Relaxed structures from a DFT study of an adlayer of C6H6 on Mo/N-terminated β-Mo2N(001)

They can include metastable forms and reference structures, such as a clean host or a free molecule. Learned potentials proposed many of the starting structures, and made any amorphous part.

A slab (C18H18Mo108N54), relaxed in rev-vdW-DF2 with the first 108 atoms held:
198
Lattice="12.7318 0 0 0 12.7318 0 0 0 30" pbc="T T F"
Mo 2.132 0 6
Mo 6.376 0 6
Mo 10.62 0 6
Mo 2.132 4.244 6
Mo 6.376 4.244 6
Mo 10.62 4.244 6
Mo 2.132 8.488 6
Mo 6.376 8.488 6
Mo 10.62 8.488 6
N 0.01 0 6.094
N 4.254 0 6.094
N 8.498 0 6.094
N 0.01 4.244 6.094
N 4.254 4.244 6.094
N 8.498 4.244 6.094
N 0.01 8.488 6.094
N 4.254 8.488 6.094
N 8.498 8.488 6.094
Mo 0.01 2.122 6.189
Mo 4.254 2.122 6.189
Mo 8.498 2.122 6.189
Mo 0.01 6.366 6.189
Mo 4.254 6.366 6.189
Mo 8.498 6.366 6.189
Mo 0.01 10.61 6.189
Mo 4.254 10.61 6.189
Mo 8.498 10.61 6.189
Mo 2.132 2.122 7.997
Mo 6.376 2.122 7.997
Mo 10.62 2.122 7.997
Mo 2.132 6.366 7.997
Mo 6.376 6.366 7.997
Mo 10.62 6.366 7.997
Mo 2.132 10.61 7.997
Mo 6.376 10.61 7.997
Mo 10.62 10.61 7.997
N 2.132 0 8.091
N 6.376 0 8.091
N 10.62 0 8.091
N 2.132 4.244 8.091
N 6.376 4.244 8.091
N 10.62 4.244 8.091
N 2.132 8.488 8.091
N 6.376 8.488 8.091
N 10.62 8.488 8.091
Mo 0.01 0 8.185
Mo 4.254 0 8.185
Mo 8.498 0 8.185
Mo 0.01 4.244 8.185
Mo 4.254 4.244 8.185
Mo 8.498 4.244 8.185
Mo 0.01 8.488 8.185
Mo 4.254 8.488 8.185
Mo 8.498 8.488 8.185
Mo 0.01 2.122 9.993
Mo 4.254 2.122 9.993
Mo 8.498 2.122 9.993
Mo 0.01 6.366 9.993
Mo 4.254 6.366 9.993
Mo 8.498 6.366 9.993
Mo 0.01 10.61 9.993
Mo 4.254 10.61 9.993
Mo 8.498 10.61 9.993
N 2.132 2.122 10.088
N 6.376 2.122 10.088
N 10.62 2.122 10.088
N 2.132 6.366 10.088
N 6.376 6.366 10.088
N 10.62 6.366 10.088
N 2.132 10.61 10.088
N 6.376 10.61 10.088
N 10.62 10.61 10.088
Mo 2.132 0 10.182
Mo 6.376 0 10.182
Mo 10.62 0 10.182
Mo 2.132 4.244 10.182
Mo 6.376 4.244 10.182
Mo 10.62 4.244 10.182
Mo 2.132 8.488 10.182
Mo 6.376 8.488 10.182
Mo 10.62 8.488 10.182
Mo 0.01 0 11.99
Mo 4.254 0 11.99
Mo 8.498 0 11.99
Mo 0.01 4.244 11.99
Mo 4.254 4.244 11.99
Mo 8.498 4.244 11.99
Mo 0.01 8.488 11.99
Mo 4.254 8.488 11.99
Mo 8.498 8.488 11.99
N 0.01 2.122 12.084
N 4.254 2.122 12.084
N 8.498 2.122 12.084
N 0.01 6.366 12.084
N 4.254 6.366 12.084
N 8.498 6.366 12.084
N 0.01 10.61 12.084
N 4.254 10.61 12.084
N 8.498 10.61 12.084
Mo 2.132 2.122 12.178
Mo 6.376 2.122 12.178
Mo 10.62 2.122 12.178
Mo 2.132 6.366 12.178
Mo 6.376 6.366 12.178
Mo 10.62 6.366 12.178
Mo 2.132 10.61 12.178
Mo 6.376 10.61 12.178
Mo 10.62 10.61 12.178
Mo 6.37 4.238 13.922
Mo 2.135 8.479 13.905
N 4.248 0 14.05
N 4.23 4.241 14.04
N 8.506 4.242 14.02
N 0.009 8.485 14.037
N 4.263 8.483 14.04
N 0.011 12.728 14.035
Mo 2.127 0.017 14.135
N 0.015 4.248 14.052
N 8.5 8.488 14.083
Mo 6.379 12.716 14.149
N 8.499 12.729 14.064
Mo 10.635 0.001 14.163
Mo 0.009 2.138 14.236
Mo 2.129 4.218 14.231
Mo 10.611 4.246 14.17
Mo 6.345 8.501 14.197
Mo 10.65 8.499 14.194
Mo 4.248 2.124 14.253
Mo 8.476 2.132 14.251
Mo 0.002 6.363 14.268
Mo 4.235 6.357 14.272
Mo 8.516 6.368 14.259
Mo 0.012 10.611 14.258
Mo 4.283 10.606 14.262
Mo 8.491 10.611 14.278
N 6.369 4.245 15.925
N 2.127 8.475 15.909
Mo 4.309 0.013 16.032
Mo 10.697 2.131 15.999
Mo 6.386 2.165 15.996
Mo 6.377 6.314 16.003
Mo 2.122 6.415 16.002
Mo 10.634 6.386 15.963
Mo 2.142 10.556 15.985
Mo 6.401 10.619 16.003
Mo 10.618 10.626 15.982
Mo 8.495 0.009 16.053
Mo 0.006 0.086 16.066
Mo 2.046 2.071 16.136
Mo 4.219 4.21 16.106
Mo 8.515 4.27 16.086
Mo 4.295 8.502 16.098
Mo 8.499 8.5 16.067
Mo 12.689 8.498 16.092
Mo 12.719 4.105 16.191
N 10.595 4.31 16.291
N 2.2 12.652 16.26
N 6.401 12.726 16.335
N 10.605 12.722 16.306
N 2.12 4.24 16.37
N 6.405 8.507 16.379
N 10.587 8.506 16.387
C 0.492 1.551 17.826
C 12.19 2.599 17.821
H 11.115 2.23 18.002
H 0.13 0.49 18.088
C 6.532 2.747 18.159
C 6.329 5.698 18.17
C 2.159 7.057 18.165
C 2.057 10.009 18.157
C 5.241 3.427 18.278
C 7.73 3.603 18.275
C 5.129 4.837 18.274
C 7.623 5.011 18.296
C 0.888 7.78 18.296
C 3.384 7.872 18.27
C 0.831 9.191 18.279
C 3.329 9.284 18.277
C 1.783 1.853 18.435
C 12.462 3.876 18.481
H 4.388 2.835 18.609
H 4.194 9.839 18.65
H 2.412 0.998 18.699
H 6.598 1.781 18.678
H 8.643 3.146 18.668
H 4.213 5.269 18.685
H 8.469 5.597 18.664
H 2.19 6.088 18.675
H 6.275 6.653 18.71
H 0.023 7.224 18.668
H 4.28 7.398 18.678
H 12.667 9.681 18.67
H 2.022 10.973 18.683
H 11.599 4.484 18.765
C 1.886 3.023 19.277
C 0.909 3.975 19.306
H 2.752 3.119 19.935
H 0.992 4.824 19.988

A slab (C24H24Mo108N54), relaxed in rev-vdW-DF2 with the first 108 atoms held:
210
Lattice="12.7318 0 0 0 12.7318 0 0 0 30" pbc="T T F"
Mo 2.132 0 6
Mo 6.376 0 6
Mo 10.62 0 6
Mo 2.132 4.244 6
Mo 6.376 4.244 6
Mo 10.62 4.244 6
Mo 2.132 8.488 6
Mo 6.376 8.488 6
Mo 10.62 8.488 6
N 0.01 0 6.094
N 4.254 0 6.094
N 8.498 0 6.094
N 0.01 4.244 6.094
N 4.254 4.244 6.094
N 8.498 4.244 6.094
N 0.01 8.488 6.094
N 4.254 8.488 6.094
N 8.498 8.488 6.094
Mo 0.01 2.122 6.189
Mo 4.254 2.122 6.189
Mo 8.498 2.122 6.189
Mo 0.01 6.366 6.189
Mo 4.254 6.366 6.189
Mo 8.498 6.366 6.189
Mo 0.01 10.61 6.189
Mo 4.254 10.61 6.189
Mo 8.498 10.61 6.189
Mo 2.132 2.122 7.997
Mo 6.376 2.122 7.997
Mo 10.62 2.122 7.997
Mo 2.132 6.366 7.997
Mo 6.376 6.366 7.997
Mo 10.62 6.366 7.997
Mo 2.132 10.61 7.997
Mo 6.376 10.61 7.997
Mo 10.62 10.61 7.997
N 2.132 0 8.091
N 6.376 0 8.091
N 10.62 0 8.091
N 2.132 4.244 8.091
N 6.376 4.244 8.091
N 10.62 4.244 8.091
N 2.132 8.488 8.091
N 6.376 8.488 8.091
N 10.62 8.488 8.091
Mo 0.01 0 8.185
Mo 4.254 0 8.185
Mo 8.498 0 8.185
Mo 0.01 4.244 8.185
Mo 4.254 4.244 8.185
Mo 8.498 4.244 8.185
Mo 0.01 8.488 8.185
Mo 4.254 8.488 8.185
Mo 8.498 8.488 8.185
Mo 0.01 2.122 9.993
Mo 4.254 2.122 9.993
Mo 8.498 2.122 9.993
Mo 0.01 6.366 9.993
Mo 4.254 6.366 9.993
Mo 8.498 6.366 9.993
Mo 0.01 10.61 9.993
Mo 4.254 10.61 9.993
Mo 8.498 10.61 9.993
N 2.132 2.122 10.088
N 6.376 2.122 10.088
N 10.62 2.122 10.088
N 2.132 6.366 10.088
N 6.376 6.366 10.088
N 10.62 6.366 10.088
N 2.132 10.61 10.088
N 6.376 10.61 10.088
N 10.62 10.61 10.088
Mo 2.132 0 10.182
Mo 6.376 0 10.182
Mo 10.62 0 10.182
Mo 2.132 4.244 10.182
Mo 6.376 4.244 10.182
Mo 10.62 4.244 10.182
Mo 2.132 8.488 10.182
Mo 6.376 8.488 10.182
Mo 10.62 8.488 10.182
Mo 0.01 0 11.99
Mo 4.254 0 11.99
Mo 8.498 0 11.99
Mo 0.01 4.244 11.99
Mo 4.254 4.244 11.99
Mo 8.498 4.244 11.99
Mo 0.01 8.488 11.99
Mo 4.254 8.488 11.99
Mo 8.498 8.488 11.99
N 0.01 2.122 12.084
N 4.254 2.122 12.084
N 8.498 2.122 12.084
N 0.01 6.366 12.084
N 4.254 6.366 12.084
N 8.498 6.366 12.084
N 0.01 10.61 12.084
N 4.254 10.61 12.084
N 8.498 10.61 12.084
Mo 2.132 2.122 12.178
Mo 6.376 2.122 12.178
Mo 10.62 2.122 12.178
Mo 2.132 6.366 12.178
Mo 6.376 6.366 12.178
Mo 10.62 6.366 12.178
Mo 2.132 10.61 12.178
Mo 6.376 10.61 12.178
Mo 10.62 10.61 12.178
Mo 6.374 4.236 13.919
Mo 2.136 8.487 13.916
N 4.248 0.002 14.046
N 8.499 0 14.036
N 4.23 4.241 14.038
N 8.504 4.243 14.023
N 0.005 8.487 14.021
N 4.267 8.486 14.026
N 8.496 8.489 14.05
N 0.013 12.723 14.03
Mo 10.621 0.001 14.117
N 0.015 4.247 14.053
Mo 6.399 12.729 14.139
Mo 2.119 0.006 14.152
Mo 0.003 2.14 14.234
Mo 4.253 2.125 14.248
Mo 2.13 4.219 14.234
Mo 10.606 4.25 14.169
Mo 6.362 8.491 14.175
Mo 10.632 8.487 14.162
Mo 0.047 10.609 14.247
Mo 4.25 10.608 14.245
Mo 8.474 2.113 14.268
Mo 4.24 6.358 14.265
Mo 8.522 6.388 14.273
Mo 12.719 6.362 14.259
Mo 8.497 10.613 14.294
N 6.367 4.246 15.922
N 2.126 8.469 15.918
Mo 4.277 0.022 16.024
Mo 10.704 2.132 15.984
Mo 6.375 2.174 15.992
Mo 6.374 6.312 15.99
Mo 2.122 6.402 16
Mo 10.642 6.37 15.964
Mo 2.141 10.552 15.993
Mo 6.425 10.61 16.027
Mo 10.589 10.633 16.007
Mo 0.057 0.101 16.06
Mo 2.05 2.089 16.14
Mo 4.222 4.219 16.102
Mo 8.51 4.273 16.087
Mo 4.266 8.502 16.086
Mo 8.505 8.543 16.127
Mo 12.717 8.481 16.076
Mo 8.48 12.702 16.113
N 10.646 0.032 16.202
Mo 12.705 4.108 16.192
N 6.352 0.036 16.27
N 10.588 4.3 16.292
N 6.368 8.455 16.293
N 10.625 8.462 16.278
N 2.205 12.659 16.288
N 2.117 4.245 16.371
C 0.498 1.565 17.827
C 12.186 2.604 17.82
H 11.112 2.226 17.99
H 0.141 0.499 18.085
C 6.521 2.766 18.161
C 6.321 5.716 18.164
C 2.192 7.037 18.167
C 2.014 9.987 18.161
C 7.034 10.606 18.229
C 9.995 10.671 18.205
C 5.231 3.448 18.279
C 7.722 3.622 18.278
C 5.12 4.856 18.268
C 7.614 5.03 18.297
C 0.907 7.727 18.293
C 3.399 7.884 18.259
C 0.809 9.136 18.267
C 3.303 9.297 18.27
C 1.784 1.879 18.44
C 9.233 9.433 18.449
C 7.799 11.846 18.435
C 9.178 11.884 18.412
C 12.444 3.883 18.482
C 7.853 9.398 18.451
H 4.378 2.857 18.61
H 0.053 7.144 18.649
H 4.156 9.875 18.631
H 9.684 0.07 18.727
H 2.421 1.03 18.706
H 6.578 1.817 18.706
H 8.633 3.165 18.675
H 4.205 5.292 18.678
H 8.462 5.615 18.662
H 2.247 6.069 18.677
H 6.261 6.664 18.715
H 4.306 7.437 18.67
H 12.632 9.596 18.66
H 10.957 10.706 18.738
H 1.954 10.947 18.692
H 7.253 0.004 18.752
H 11.574 4.48 18.766
H 7.351 8.487 18.787
H 9.782 8.544 18.771
H 6.077 10.591 18.771
C 1.875 3.051 19.281
C 0.889 3.994 19.308
H 2.741 3.157 19.937
H 0.965 4.847 19.986

A slab (C24H24Mo108N54), relaxed in rev-vdW-DF2 with the first 108 atoms held:
210
Lattice="12.7318 0 0 0 12.7318 0 0 0 30" pbc="T T F"
Mo 2.132 0 6
Mo 6.376 0 6
Mo 10.62 0 6
Mo 2.132 4.244 6
Mo 6.376 4.244 6
Mo 10.62 4.244 6
Mo 2.132 8.488 6
Mo 6.376 8.488 6
Mo 10.62 8.488 6
N 0.01 0 6.094
N 4.254 0 6.094
N 8.498 0 6.094
N 0.01 4.244 6.094
N 4.254 4.244 6.094
N 8.498 4.244 6.094
N 0.01 8.488 6.094
N 4.254 8.488 6.094
N 8.498 8.488 6.094
Mo 0.01 2.122 6.189
Mo 4.254 2.122 6.189
Mo 8.498 2.122 6.189
Mo 0.01 6.366 6.189
Mo 4.254 6.366 6.189
Mo 8.498 6.366 6.189
Mo 0.01 10.61 6.189
Mo 4.254 10.61 6.189
Mo 8.498 10.61 6.189
Mo 2.132 2.122 7.997
Mo 6.376 2.122 7.997
Mo 10.62 2.122 7.997
Mo 2.132 6.366 7.997
Mo 6.376 6.366 7.997
Mo 10.62 6.366 7.997
Mo 2.132 10.61 7.997
Mo 6.376 10.61 7.997
Mo 10.62 10.61 7.997
N 2.132 0 8.091
N 6.376 0 8.091
N 10.62 0 8.091
N 2.132 4.244 8.091
N 6.376 4.244 8.091
N 10.62 4.244 8.091
N 2.132 8.488 8.091
N 6.376 8.488 8.091
N 10.62 8.488 8.091
Mo 0.01 0 8.185
Mo 4.254 0 8.185
Mo 8.498 0 8.185
Mo 0.01 4.244 8.185
Mo 4.254 4.244 8.185
Mo 8.498 4.244 8.185
Mo 0.01 8.488 8.185
Mo 4.254 8.488 8.185
Mo 8.498 8.488 8.185
Mo 0.01 2.122 9.993
Mo 4.254 2.122 9.993
Mo 8.498 2.122 9.993
Mo 0.01 6.366 9.993
Mo 4.254 6.366 9.993
Mo 8.498 6.366 9.993
Mo 0.01 10.61 9.993
Mo 4.254 10.61 9.993
Mo 8.498 10.61 9.993
N 2.132 2.122 10.088
N 6.376 2.122 10.088
N 10.62 2.122 10.088
N 2.132 6.366 10.088
N 6.376 6.366 10.088
N 10.62 6.366 10.088
N 2.132 10.61 10.088
N 6.376 10.61 10.088
N 10.62 10.61 10.088
Mo 2.132 0 10.182
Mo 6.376 0 10.182
Mo 10.62 0 10.182
Mo 2.132 4.244 10.182
Mo 6.376 4.244 10.182
Mo 10.62 4.244 10.182
Mo 2.132 8.488 10.182
Mo 6.376 8.488 10.182
Mo 10.62 8.488 10.182
Mo 0.01 0 11.99
Mo 4.254 0 11.99
Mo 8.498 0 11.99
Mo 0.01 4.244 11.99
Mo 4.254 4.244 11.99
Mo 8.498 4.244 11.99
Mo 0.01 8.488 11.99
Mo 4.254 8.488 11.99
Mo 8.498 8.488 11.99
N 0.01 2.122 12.084
N 4.254 2.122 12.084
N 8.498 2.122 12.084
N 0.01 6.366 12.084
N 4.254 6.366 12.084
N 8.498 6.366 12.084
N 0.01 10.61 12.084
N 4.254 10.61 12.084
N 8.498 10.61 12.084
Mo 2.132 2.122 12.178
Mo 6.376 2.122 12.178
Mo 10.62 2.122 12.178
Mo 2.132 6.366 12.178
Mo 6.376 6.366 12.178
Mo 10.62 6.366 12.178
Mo 2.132 10.61 12.178
Mo 6.376 10.61 12.178
Mo 10.62 10.61 12.178
Mo 2.13 4.25 13.918
Mo 6.378 12.725 13.918
N 0.013 0.003 14.049
N 0.005 4.247 14.028
N 4.264 4.247 14.029
N 8.495 4.241 14.049
N 0.012 8.486 14.034
N 8.496 8.49 14.034
N 4.244 12.729 14.029
N 8.502 12.729 14.028
N 4.254 8.488 14.052
Mo 10.62 8.488 14.062
Mo 10.601 0.01 14.16
Mo 6.362 4.249 14.173
Mo 10.639 4.234 14.16
Mo 4.249 6.364 14.249
Mo 2.109 8.492 14.153
Mo 6.399 8.484 14.153
Mo 4.259 10.612 14.249
Mo 2.146 12.727 14.173
Mo 4.254 2.122 14.255
Mo 8.529 2.139 14.276
Mo 12.711 2.105 14.276
Mo 0.037 6.383 14.27
Mo 8.488 6.363 14.286
Mo 0.02 10.613 14.286
Mo 8.471 10.593 14.27
N 6.386 0 15.923
N 2.122 4.244 15.923
Mo 6.382 2.067 15.99
Mo 10.62 2.122 15.973
Mo 2.126 2.177 15.99
Mo 2.138 6.314 15.997
Mo 6.41 6.354 16.032
Mo 10.561 6.381 15.991
Mo 4.254 8.488 16.027
Mo 2.098 10.622 16.031
Mo 10.679 10.595 15.991
Mo 6.37 10.662 15.997
Mo 8.53 0.007 16.09
Mo 4.268 4.247 16.089
Mo 12.71 4.237 16.09
Mo 8.499 4.292 16.126
Mo 8.443 8.428 16.107
Mo 0.065 8.547 16.107
N 10.62 8.488 16.127
Mo 0.009 12.684 16.126
Mo 4.24 12.729 16.089
N 2.143 0.04 16.291
N 10.622 0.035 16.279
N 6.365 4.204 16.291
N 10.618 4.209 16.279
N 2.187 8.455 16.285
N 6.321 8.521 16.285
C 6.34 1.471 18.159
C 2.168 2.773 18.16
C 2.028 5.729 18.164
C 6.987 6.305 18.242
C 9.947 6.444 18.185
C 11.293 10.532 18.185
C 1.521 10.671 18.241
C 6.481 11.248 18.164
C 5.122 0.634 18.257
C 7.619 0.759 18.298
C 0.889 3.486 18.298
C 3.386 3.609 18.257
C 0.812 4.896 18.28
C 3.307 5.021 18.273
C 5.202 11.954 18.273
C 7.697 12.082 18.28
C 9.217 5.19 18.442
C 7.716 7.558 18.44
C 9.094 7.64 18.387
C 12.146 9.335 18.387
C 0.792 9.418 18.439
C 12.022 11.785 18.442
C 7.839 5.118 18.452
C 0.668 11.858 18.452
H 4.167 5.588 18.637
H 4.343 11.387 18.637
H 4.219 1.089 18.668
H 8.476 1.327 18.67
H 2.216 1.827 18.713
H 6.291 2.418 18.713
H 0.032 2.919 18.671
H 4.289 3.154 18.669
H 12.642 5.369 18.677
H 10.904 6.495 18.728
H 1.989 6.677 18.713
H 11.679 8.406 18.719
H 9.562 8.569 18.719
H 6.521 10.299 18.713
H 10.335 10.48 18.728
H 8.599 11.61 18.677
H 1.141 0.05 18.794
H 7.366 4.194 18.794
H 9.791 4.317 18.764
H 6.031 6.263 18.781
H 7.149 8.435 18.755
H 1.359 8.541 18.754
H 2.477 10.714 18.78
H 11.447 12.658 18.765

A slab (C24H24Mo108N54), relaxed in rev-vdW-DF2 with the first 108 atoms held:
210
Lattice="12.7318 0 0 0 12.7318 0 0 0 30" pbc="T T F"
Mo 2.132 0 6
Mo 6.376 0 6
Mo 10.62 0 6
Mo 2.132 4.244 6
Mo 6.376 4.244 6
Mo 10.62 4.244 6
Mo 2.132 8.488 6
Mo 6.376 8.488 6
Mo 10.62 8.488 6
N 0.01 0 6.094
N 4.254 0 6.094
N 8.498 0 6.094
N 0.01 4.244 6.094
N 4.254 4.244 6.094
N 8.498 4.244 6.094
N 0.01 8.488 6.094
N 4.254 8.488 6.094
N 8.498 8.488 6.094
Mo 0.01 2.122 6.189
Mo 4.254 2.122 6.189
Mo 8.498 2.122 6.189
Mo 0.01 6.366 6.189
Mo 4.254 6.366 6.189
Mo 8.498 6.366 6.189
Mo 0.01 10.61 6.189
Mo 4.254 10.61 6.189
Mo 8.498 10.61 6.189
Mo 2.132 2.122 7.997
Mo 6.376 2.122 7.997
Mo 10.62 2.122 7.997
Mo 2.132 6.366 7.997
Mo 6.376 6.366 7.997
Mo 10.62 6.366 7.997
Mo 2.132 10.61 7.997
Mo 6.376 10.61 7.997
Mo 10.62 10.61 7.997
N 2.132 0 8.091
N 6.376 0 8.091
N 10.62 0 8.091
N 2.132 4.244 8.091
N 6.376 4.244 8.091
N 10.62 4.244 8.091
N 2.132 8.488 8.091
N 6.376 8.488 8.091
N 10.62 8.488 8.091
Mo 0.01 0 8.185
Mo 4.254 0 8.185
Mo 8.498 0 8.185
Mo 0.01 4.244 8.185
Mo 4.254 4.244 8.185
Mo 8.498 4.244 8.185
Mo 0.01 8.488 8.185
Mo 4.254 8.488 8.185
Mo 8.498 8.488 8.185
Mo 0.01 2.122 9.993
Mo 4.254 2.122 9.993
Mo 8.498 2.122 9.993
Mo 0.01 6.366 9.993
Mo 4.254 6.366 9.993
Mo 8.498 6.366 9.993
Mo 0.01 10.61 9.993
Mo 4.254 10.61 9.993
Mo 8.498 10.61 9.993
N 2.132 2.122 10.088
N 6.376 2.122 10.088
N 10.62 2.122 10.088
N 2.132 6.366 10.088
N 6.376 6.366 10.088
N 10.62 6.366 10.088
N 2.132 10.61 10.088
N 6.376 10.61 10.088
N 10.62 10.61 10.088
Mo 2.132 0 10.182
Mo 6.376 0 10.182
Mo 10.62 0 10.182
Mo 2.132 4.244 10.182
Mo 6.376 4.244 10.182
Mo 10.62 4.244 10.182
Mo 2.132 8.488 10.182
Mo 6.376 8.488 10.182
Mo 10.62 8.488 10.182
Mo 0.01 0 11.99
Mo 4.254 0 11.99
Mo 8.498 0 11.99
Mo 0.01 4.244 11.99
Mo 4.254 4.244 11.99
Mo 8.498 4.244 11.99
Mo 0.01 8.488 11.99
Mo 4.254 8.488 11.99
Mo 8.498 8.488 11.99
N 0.01 2.122 12.084
N 4.254 2.122 12.084
N 8.498 2.122 12.084
N 0.01 6.366 12.084
N 4.254 6.366 12.084
N 8.498 6.366 12.084
N 0.01 10.61 12.084
N 4.254 10.61 12.084
N 8.498 10.61 12.084
Mo 2.132 2.122 12.178
Mo 6.376 2.122 12.178
Mo 10.62 2.122 12.178
Mo 2.132 6.366 12.178
Mo 6.376 6.366 12.178
Mo 10.62 6.366 12.178
Mo 2.132 10.61 12.178
Mo 6.376 10.61 12.178
Mo 10.62 10.61 12.178
Mo 10.627 8.487 13.915
Mo 2.125 12.73 13.913
N 12.726 0 14.035
N 0.012 4.248 14.043
N 4.26 4.235 14.035
N 8.493 4.248 14.034
N 0.035 8.49 14.035
N 8.488 8.491 14.013
N 4.259 12.729 14.022
Mo 2.15 4.245 14.149
Mo 10.588 4.238 14.147
N 4.249 8.489 14.05
N 8.501 12.73 14.062
Mo 10.635 0.015 14.216
Mo 4.227 2.118 14.242
Mo 8.524 2.137 14.238
Mo 6.39 4.224 14.155
Mo 4.278 6.377 14.238
Mo 2.136 8.462 14.232
Mo 6.38 8.49 14.165
Mo 6.349 12.729 14.164
Mo 0.011 2.126 14.251
Mo 0.014 6.374 14.25
Mo 8.525 6.375 14.255
Mo 0.021 10.609 14.265
Mo 4.277 10.604 14.267
Mo 8.464 10.615 14.255
N 10.629 8.508 15.917
N 2.106 12.718 15.916
Mo 2.115 2.068 15.983
Mo 10.545 2.154 16.02
Mo 0.012 4.269 16.023
Mo 6.297 6.349 15.997
Mo 10.624 6.428 15.982
Mo 6.365 10.61 15.965
Mo 10.608 10.568 15.994
Mo 2.125 10.653 16.002
Mo 4.249 0.006 16.078
Mo 12.693 0.021 16.098
Mo 8.482 0.102 16.087
Mo 6.454 2.105 16.111
Mo 4.231 4.336 16.066
Mo 2.227 6.333 16.14
Mo 0.042 8.483 16.098
Mo 8.485 8.502 16.069
Mo 8.555 4.126 16.169
N 6.38 4.248 16.25
Mo 4.306 8.348 16.189
N 2.085 4.173 16.282
N 10.683 4.304 16.284
N 6.417 8.523 16.289
N 6.342 12.663 16.292
N 10.592 0.017 16.37
N 2.153 8.489 16.367
C 7.995 1.609 17.835
C 3.779 5.808 17.835
C 4.822 6.844 17.83
C 9.011 2.666 17.852
H 5.891 6.461 18.002
H 8.344 0.556 18.124
H 10.082 2.332 18.062
H 4.137 4.749 18.097
C 10.541 7.018 18.145
C 2.127 1.526 18.157
C 10.607 9.971 18.167
C 2.046 11.302 18.17
C 3.352 0.714 18.268
C 0.862 0.795 18.28
C 9.306 7.816 18.274
C 11.801 7.758 18.264
C 9.346 9.225 18.294
C 11.841 9.167 18.273
C 3.311 12.034 18.293
C 0.819 12.115 18.276
C 6.676 1.91 18.376
C 8.679 3.957 18.449
C 2.489 6.127 18.441
C 4.566 8.126 18.483
H 4.24 1.221 18.641
H 12.722 1.344 18.644
H 12.676 7.207 18.607
H 8.409 7.309 18.642
H 6.087 1.038 18.669
H 2.164 2.491 18.682
H 1.852 5.28 18.711
H 10.54 6.069 18.691
H 0.009 9.642 18.666
H 8.469 9.771 18.652
H 2.021 10.334 18.683
H 10.616 10.933 18.699
H 4.183 11.487 18.663
H 12.652 11.643 18.675
H 9.515 4.572 18.777
H 5.436 8.725 18.764
C 6.479 3.126 19.132
C 7.434 4.099 19.166
C 2.402 7.301 19.28
C 3.387 8.244 19.304
H 5.545 3.244 19.688
H 7.276 5.009 19.752
H 1.538 7.408 19.939
H 3.311 9.1 19.979
